Relaxed crystal structures

Hg4BeSe5 (I-4), relaxed in r2SCAN:
{"group": "I-4", "cell": {"a": 9.394, "c": 5.984}, "sites": [["Hg", "8g", 0.1009, 0.2878, 0.4986], ["Be", "2a", 0, 0, 0], ["Se", "2c", 0, 0.5, 0.25], ["Se", "8g", 0.0845, 0.8201, 0.7883]]}

Y2CdSe4 (Fd-3m), relaxed in r2SCAN:
{"group": "Fd-3m", "origin": 2, "cell": {"a": 11.729}, "sites": [["Y", "16c", 0, 0, 0], ["Cd", "8b", 0.375, 0.375, 0.375], ["Se", "32e", 0.2436, 0.2436, 0.2436]]}

CdBeSe2 (Pna21), relaxed in r2SCAN:
{"group": "Pna2_1", "cell": {"a": 6.789, "b": 8.032, "c": 6.523}, "sites": [["Cd", "4a", 0.0886, 0.1226, 0], ["Be", "4a", 0.0719, 0.6258, 0.0013], ["Se", "4a", 0.0538, 0.5985, 0.657], ["Se", "4a", 0.1091, 0.1517, 0.5961]]}

CdBeSe2 (I-42d), relaxed in r2SCAN:
{"group": "I-42d", "cell": {"a": 5.729, "c": 10.816}, "sites": [["Cd", "4a", 0, 0, 0], ["Be", "4b", 0, 0, 0.5], ["Se", "8d", 0.3083, 0.25, 0.125]]}

Hg2CdSe3 (Cc), relaxed in r2SCAN:
{"group": "Cc", "cell": {"a": 7.547, "b": 13.074, "c": 7.554, "beta": 109.5}, "sites": [["Hg", "4a", 0, 0.0831, 0], ["Hg", "4a", 0.0002, 0.2507, 0.5006], ["Cd", "4a", 0.4995, 0.0833, 0.4995], ["Se", "4a", 0.3731, 0.4163, 0.1243], ["Se", "4a", 0.3764, 0.0819, 0.1269], ["Se", "4a", 0.3762, 0.2491, 0.6248]]}
